Relaxed structures: Cr2Pd3Pt5

In Cr2Pd3Pt5, the spins of the Cr atoms were started parallel, alternating in sign from one plane of Cr to the next, or absent. Indices refer to the conventional cell of the ordered crystal (Pm). On the tetragonal axes of the simpler crystal in which Pt and Pd aren't told apart, (001) is of the type {100}. The atoms, the lattice and the sizes of the moments relaxed in each state.

Cr2Pd3Pt5 (Pm), spins ferromagnetic, relaxed in r2SCAN (our DFT code):
{"group": "Pm", "cell": {"a": 6.171, "b": 3.92, "c": 6.171, "beta": 90.17}, "sites": [["Cr", "1a", 0.9998, 0, 0.0046], ["Cr", "1b", 0.498, 0.5, 0.5009], ["Pd", "1a", 0.6012, 0, 0.2002], ["Pd", "1a", 0.7985, 0, 0.5995], ["Pd", "1b", 0.0984, 0.5, 0.6999], ["Pt", "1a", 0.2034, 0, 0.4004], ["Pt", "1a", 0.4, 0, 0.7981], ["Pt", "1b", 0.2987, 0.5, 0.099], ["Pt", "1b", 0.7014, 0.5, 0.8996], ["Pt", "1b", 0.9006, 0.5, 0.2976]]}

Cr2Pd3Pt5 (Pm), spins ferromagnetic, relaxed in PBEsol (our DFT code):
{"group": "Pm", "cell": {"a": 6.099, "b": 3.857, "c": 6.106, "beta": 90.09}, "sites": [["Cr", "1a", 0.0008, 0, 0.0063], ["Cr", "1b", 0.4974, 0.5, 0.5017], ["Pd", "1a", 0.6024, 0, 0.201], ["Pd", "1a", 0.7973, 0, 0.6004], ["Pd", "1b", 0.0993, 0.5, 0.7014], ["Pt", "1a", 0.2051, 0, 0.3986], ["Pt", "1a", 0.3985, 0, 0.7958], ["Pt", "1b", 0.2973, 0.5, 0.0998], ["Pt", "1b", 0.7032, 0.5, 0.8983], ["Pt", "1b", 0.8986, 0.5, 0.2969]]}

Cr2Pd3Pt5 (Pm), spins ferromagnetic, relaxed in OFR2 (VASP):
{"group": "Pm", "cell": {"a": 6.123, "b": 3.888, "c": 6.128, "beta": 90.15}, "sites": [["Cr", "1a", 0.0003, 0, 0.0052], ["Cr", "1b", 0.4979, 0.5, 0.501], ["Pd", "1a", 0.6016, 0, 0.2004], ["Pd", "1a", 0.7983, 0, 0.6001], ["Pd", "1b", 0.0989, 0.5, 0.7002], ["Pt", "1a", 0.204, 0, 0.3999], ["Pt", "1a", 0.3994, 0, 0.7972], ["Pt", "1b", 0.2981, 0.5, 0.0994], ["Pt", "1b", 0.7027, 0.5, 0.8988], ["Pt", "1b", 0.8989, 0.5, 0.2979]]}

Cr2Pd3Pt5 (Pm), spins ferromagnetic, relaxed in r2SCAN+rVV10 (our DFT code):
{"group": "Pm", "cell": {"a": 6.144, "b": 3.903, "c": 6.145, "beta": 90.17}, "sites": [["Cr", "1a", 0.9998, 0, 0.0043], ["Cr", "1b", 0.4981, 0.5, 0.5008], ["Pd", "1a", 0.6013, 0, 0.2004], ["Pd", "1a", 0.7986, 0, 0.5996], ["Pd", "1b", 0.0985, 0.5, 0.7], ["Pt", "1a", 0.2033, 0, 0.4003], ["Pt", "1a", 0.3999, 0, 0.7981], ["Pt", "1b", 0.2987, 0.5, 0.0991], ["Pt", "1b", 0.7016, 0.5, 0.8995], ["Pt", "1b", 0.9002, 0.5, 0.2979]]}

Cr2Pd3Pt5 (Pm), spins alternating (001) planes, relaxed in r2SCAN (our DFT code):
{"group": "Pm", "cell": {"a": 6.174, "b": 3.896, "c": 6.178, "beta": 90.04}, "sites": [["Cr", "1a", 0.0036, 0, 0.0007], ["Cr", "1b", 0.5012, 0.5, 0.4993], ["Pd", "1a", 0.2005, 0, 0.6024], ["Pd", "1a", 0.6008, 0, 0.7979], ["Pd", "1b", 0.7003, 0.5, 0.0993], ["Pt", "1a", 0.3993, 0, 0.2038], ["Pt", "1a", 0.7974, 0, 0.3982], ["Pt", "1b", 0.1004, 0.5, 0.2979], ["Pt", "1b", 0.2975, 0.5, 0.8995], ["Pt", "1b", 0.899, 0.5, 0.701]]}

Cr2Pd3Pt5 (Pm), spins alternating (001) planes, relaxed in PBEsol (our DFT code):
{"group": "Pm", "cell": {"a": 6.106, "b": 3.848, "c": 6.11, "beta": 90.04}, "sites": [["Cr", "1a", 0.9988, 0, 0.995], ["Cr", "1b", 0.5009, 0.5, 0.4983], ["Pd", "1a", 0.203, 0, 0.3986], ["Pd", "1a", 0.3969, 0, 0.7986], ["Pd", "1b", 0.9, 0.5, 0.2985], ["Pt", "1a", 0.6027, 0, 0.2043], ["Pt", "1a", 0.7948, 0, 0.602], ["Pt", "1b", 0.1022, 0.5, 0.7033], ["Pt", "1b", 0.2972, 0.5, 0.1024], ["Pt", "1b", 0.7035, 0.5, 0.8992]]}

Cr2Pd3Pt5 (Pm), spins alternating (001) planes, relaxed in OFR2 (VASP):
{"group": "Pm", "cell": {"a": 6.131, "b": 3.866, "c": 6.133, "beta": 90.05}, "sites": [["Cr", "1a", 0.9992, 0, 0.9959], ["Cr", "1b", 0.5008, 0.5, 0.4986], ["Pd", "1a", 0.2024, 0, 0.3988], ["Pd", "1a", 0.3973, 0, 0.7991], ["Pd", "1b", 0.9002, 0.5, 0.2992], ["Pt", "1a", 0.6022, 0, 0.2035], ["Pt", "1a", 0.7956, 0, 0.6012], ["Pt", "1b", 0.1019, 0.5, 0.7025], ["Pt", "1b", 0.2977, 0.5, 0.1019], ["Pt", "1b", 0.7028, 0.5, 0.8992]]}

Cr2Pd3Pt5 (Pm), spins alternating (001) planes, relaxed in r2SCAN+rVV10 (our DFT code):
{"group": "Pm", "cell": {"a": 6.148, "b": 3.879, "c": 6.152, "beta": 90.03}, "sites": [["Cr", "1a", 0.0037, 0, 0.0006], ["Cr", "1b", 0.5014, 0.5, 0.4994], ["Pd", "1a", 0.2006, 0, 0.6025], ["Pd", "1a", 0.6008, 0, 0.7979], ["Pd", "1b", 0.7003, 0.5, 0.0993], ["Pt", "1a", 0.3992, 0, 0.2037], ["Pt", "1a", 0.7973, 0, 0.3982], ["Pt", "1b", 0.1004, 0.5, 0.2979], ["Pt", "1b", 0.2975, 0.5, 0.8993], ["Pt", "1b", 0.8988, 0.5, 0.7012]]}

Cr2Pd3Pt5 (Pm), spins alternating (001) planes, relaxed in HSE06 (our DFT code):
{"group": "Pm", "cell": {"a": 6.186, "b": 3.896, "c": 6.2, "beta": 90.04}, "sites": [["Cr", "1a", 0.9983, 0, 0.9993], ["Cr", "1b", 0.4987, 0.5, 0.4985], ["Pd", "1a", 0.4008, 0, 0.7967], ["Pd", "1a", 0.7991, 0, 0.6014], ["Pd", "1b", 0.3006, 0.5, 0.0975], ["Pt", "1a", 0.2015, 0, 0.4002], ["Pt", "1a", 0.5996, 0, 0.2043], ["Pt", "1b", 0.096, 0.5, 0.7016], ["Pt", "1b", 0.7016, 0.5, 0.9038], ["Pt", "1b", 0.9038, 0.5, 0.2967]]}

Cr2Pd3Pt5 (Pm), spins alternating (001) planes, relaxed in HSE12s (our DFT code) (doubtful):
{"group": "Pm", "cell": {"a": 6.202, "b": 3.918, "c": 6.22, "beta": 90.34}, "sites": [["Cr", "1a", 0.0003, 0, 0.9999], ["Cr", "1b", 0.4996, 0.5, 0.4997], ["Pd", "1a", 0.2025, 0, 0.3959], ["Pd", "1a", 0.394, 0, 0.8018], ["Pd", "1b", 0.9011, 0.5, 0.3027], ["Pt", "1a", 0.6052, 0, 0.1984], ["Pt", "1a", 0.7951, 0, 0.602], ["Pt", "1b", 0.0979, 0.5, 0.7024], ["Pt", "1b", 0.3011, 0.5, 0.0967], ["Pt", "1b", 0.7031, 0.5, 0.9005]]}

Cr2Pd3Pt5 (Pm), no spin, relaxed in r2SCAN (our DFT code):
{"group": "Pm", "cell": {"a": 6.117, "b": 3.826, "c": 6.138, "beta": 90.14}, "sites": [["Cr", "1a", 0.0015, 0, 0.0106], ["Cr", "1b", 0.4966, 0.5, 0.5052], ["Pd", "1a", 0.6029, 0, 0.203], ["Pd", "1a", 0.7948, 0, 0.5998], ["Pd", "1b", 0.0996, 0.5, 0.7037], ["Pt", "1a", 0.2099, 0, 0.3968], ["Pt", "1a", 0.3983, 0, 0.7911], ["Pt", "1b", 0.2927, 0.5, 0.0988], ["Pt", "1b", 0.7066, 0.5, 0.8969], ["Pt", "1b", 0.8972, 0.5, 0.2941]]}

Cr2Pd3Pt5 (Pm), no spin, relaxed in PBEsol (our DFT code):
{"group": "Pm", "cell": {"a": 6.081, "b": 3.808, "c": 6.096, "beta": 90.07}, "sites": [["Cr", "1a", 0.0013, 0, 0.0084], ["Cr", "1b", 0.4974, 0.5, 0.5037], ["Pd", "1a", 0.6029, 0, 0.2033], ["Pd", "1a", 0.7952, 0, 0.6004], ["Pd", "1b", 0.0999, 0.5, 0.7037], ["Pt", "1a", 0.2087, 0, 0.3971], ["Pt", "1a", 0.3979, 0, 0.7921], ["Pt", "1b", 0.2936, 0.5, 0.0995], ["Pt", "1b", 0.7061, 0.5, 0.8971], ["Pt", "1b", 0.897, 0.5, 0.2947]]}

Cr2Pd3Pt5 (Pm), no spin, relaxed in OFR2 (VASP):
{"group": "Pm", "cell": {"a": 6.087, "b": 3.809, "c": 6.105, "beta": 90.1}, "sites": [["Cr", "1a", 0.0013, 0, 0.0093], ["Cr", "1b", 0.4971, 0.5, 0.5044], ["Pd", "1a", 0.6029, 0, 0.2033], ["Pd", "1a", 0.795, 0, 0.6001], ["Pd", "1b", 0.0998, 0.5, 0.7037], ["Pt", "1a", 0.2092, 0, 0.3971], ["Pt", "1a", 0.3981, 0, 0.7915], ["Pt", "1b", 0.293, 0.5, 0.0991], ["Pt", "1b", 0.7067, 0.5, 0.8969], ["Pt", "1b", 0.8968, 0.5, 0.2946]]}

Cr2Pd3Pt5 (Pm), no spin, relaxed in r2SCAN+rVV10 (our DFT code):
{"group": "Pm", "cell": {"a": 6.093, "b": 3.813, "c": 6.113, "beta": 90.13}, "sites": [["Cr", "1a", 0.0014, 0, 0.0098], ["Cr", "1b", 0.4969, 0.5, 0.5046], ["Pd", "1a", 0.6028, 0, 0.2032], ["Pd", "1a", 0.7951, 0, 0.6], ["Pd", "1b", 0.0996, 0.5, 0.7036], ["Pt", "1a", 0.2094, 0, 0.3969], ["Pt", "1a", 0.3982, 0, 0.7915], ["Pt", "1b", 0.293, 0.5, 0.099], ["Pt", "1b", 0.7065, 0.5, 0.897], ["Pt", "1b", 0.897, 0.5, 0.2945]]}

Cr2Pd3Pt5 (Pm), no spin, relaxed in HSE06 (our DFT code):
{"group": "Pm", "cell": {"a": 6.089, "b": 3.83, "c": 6.117, "beta": 90.23}, "sites": [["Cr", "1a", 0.0021, 0, 0.0121], ["Cr", "1b", 0.4948, 0.5, 0.5089], ["Pd", "1a", 0.6041, 0, 0.2033], ["Pd", "1a", 0.793, 0, 0.6012], ["Pd", "1b", 0.0968, 0.5, 0.7026], ["Pt", "1a", 0.2103, 0, 0.394], ["Pt", "1a", 0.3976, 0, 0.7888], ["Pt", "1b", 0.2926, 0.5, 0.095], ["Pt", "1b", 0.7077, 0.5, 0.9002], ["Pt", "1b", 0.9008, 0.5, 0.2939]]}

Cr2Pd3Pt5 (Pm), no spin, relaxed in HSE12s (our DFT code):
{"group": "Pm", "cell": {"a": 6.216, "b": 3.787, "c": 6.227, "beta": 90.22}, "sites": [["Cr", "1a", 0.9959, 0, 0.0053], ["Cr", "1b", 0.493, 0.5, 0.5003], ["Pd", "1a", 0.3964, 0, 0.1999], ["Pd", "1a", 0.7942, 0, 0.4006], ["Pd", "1b", 0.3056, 0.5, 0.8955], ["Pt", "1a", 0.202, 0, 0.5972], ["Pt", "1a", 0.6097, 0, 0.7999], ["Pt", "1b", 0.0979, 0.5, 0.2933], ["Pt", "1b", 0.7003, 0.5, 0.1032], ["Pt", "1b", 0.905, 0.5, 0.7049]]}
